Relaxed surfaces of MgAg2GeS4 (I-42m)

Miller indices refer to the conventional cell with roughly a = 5.4 Å, c = 12.1 Å. A slab's termination, or an adsorbate's site, needn't be the most stable one. Unless it was free, the lattice is the bulk crystal's, which may come from another functional.

A (001) slab (6 Ag, 3 Ge, 3 Mg and 12 S atoms), relaxed in r2SCAN:
24
Lattice="5.5239 0 0 0 5.5239 0 0 0 32.007" pbc="T T F"
Ag 0 2.762 8.276
S 1.732 1.293 8.774
S 3.792 4.231 8.774
Mg 0 0 10.091
Ge 2.762 2.762 10.133
S 4.087 1.523 11.448
S 1.437 4.001 11.448
Ag 2.762 0 12.994
Ag 0 2.762 13.14
S 1.297 1.256 14.688
S 4.227 4.268 14.688
Ge 0 0 16.003
Mg 2.762 2.762 16.003
S 4.227 1.256 17.319
S 1.297 4.268 17.319
Ag 0 2.762 18.867
Ag 2.762 0 19.013
S 1.437 1.523 20.559
S 4.087 4.001 20.559
Mg 0 0 21.916
Ge 2.762 2.762 21.874
S 3.792 1.293 23.233
S 1.732 4.231 23.233
Ag 0 2.762 23.731

A (001) slab (6 Ag, 3 Ge, 3 Mg and 12 S atoms), relaxed in r2SCAN with the first 12 atoms held:
24
Lattice="5.5239 0 0 0 5.5239 0 0 0 30.3873" pbc="T T F"
S 4.246 1.278 11.449
S 1.278 4.246 11.449
Ag 2.762 0 13.069
Ag 0 2.762 13.069
S 1.484 1.484 14.689
S 4.04 4.04 14.689
Mg 0 0 16.003
Ge 2.762 2.762 16.003
S 4.04 1.484 17.318
S 1.484 4.04 17.318
Ag 2.762 0 18.938
Ag 0 2.762 18.938
Ag 2.762 0 7.272
Ag 0 2.762 7.272
S 1.291 1.291 8.756
S 4.233 4.233 8.756
Ge 0 0 10.147
Mg 2.762 2.762 10.151
S 1.285 1.285 20.468
S 4.239 4.239 20.468
Ge 0 0 21.864
Mg 2.762 2.762 21.897
S 4.269 1.255 23.125
S 1.255 4.269 23.125

A (103) slab (8 Ag, 4 Ge, 4 Mg and 16 S atoms), relaxed in r2SCAN with the first 13 atoms held:
32
Lattice="5.5239 0 0 -2.762 10.1539 0 0 0 26.7077" pbc="T T F"
S 1.278 5.195 11.062
Ag 0 7.342 11.526
S 1.484 9.321 12.109
Mg 2.762 1.138 12.324
S 4.246 3.11 12.539
Ag 2.762 5.088 13.122
S -1.484 7.236 13.586
Ge 2.762 9.038 13.92
S 1.278 0.687 14.255
Ag 0 2.835 14.718
S 1.484 4.813 15.302
Mg 0 6.785 15.517
S 1.484 8.756 15.732
S 1.288 6.163 7.298
S 1.122 9.79 7.577
Ge 0.366 7.866 8.134
S 4.386 3.696 8.819
Ag 3.086 1.564 8.852
Mg 2.816 5.548 9.129
S -1.398 7.72 9.416
Ag 2.467 9.735 9.723
S 1.194 1.543 10.442
Ge -0.024 3.417 10.703
Ag 2.554 0.503 16.592
S 4.073 2.711 16.779
Ge 2.859 4.572 17.079
S -1.637 6.555 17.374
Ag 2.919 9.303 17.537
Mg 0.498 2.256 18.291
Ag 0.11 5.662 18.654
S 1.619 0.306 18.931
S 1.871 4.168 19.049
